Relaxed structures: Fm-3m Cu(111) on Fm-3m Ag(111)

4 cells of Cu(111) on 3 of Ag(111), with [1-10] along [1-21]; the film is strained by −0.9% and −0.9% in the plane and +0.6% along its normal. The learned potential PET-MAD placed the film on the substrate, for up to three pairs of terminations. DFT then relaxed up to 6 Å on each side of the interface, with the rest of the substrate held and the rest of the film rigid, and the same atoms of each slab alone.

The strained slab of Fm-3m Cu(111) alone (Cu24), relaxed in r2SCAN+rVV10:
24
Lattice="0 5.0002 0 -4.3303 -2.5001 0 0 0 24" pbc="T T F"
Cu -2.168 -1.202 6.859
Cu -0.003 0.048 6.859
Cu -2.168 1.298 6.859
Cu -0.003 2.548 6.859
Cu -3.611 -1.2 8.905
Cu -1.446 0.05 8.905
Cu -3.611 1.3 8.905
Cu -1.446 2.55 8.904
Cu -2.901 0.032 10.965
Cu -0.736 1.282 10.964
Cu -2.901 2.532 10.964
Cu -0.736 3.782 10.964
Cu -2.187 -1.228 13.022
Cu -0.021 0.022 13.022
Cu -2.187 1.272 13.022
Cu -0.021 2.522 13.022
Cu -3.635 -1.234 15.066
Cu -1.47 0.016 15.066
Cu -3.635 1.266 15.066
Cu -1.47 2.516 15.066
Cu -2.913 0.018 17.109
Cu -0.748 1.268 17.109
Cu -2.913 2.518 17.109
Cu -0.748 3.768 17.109
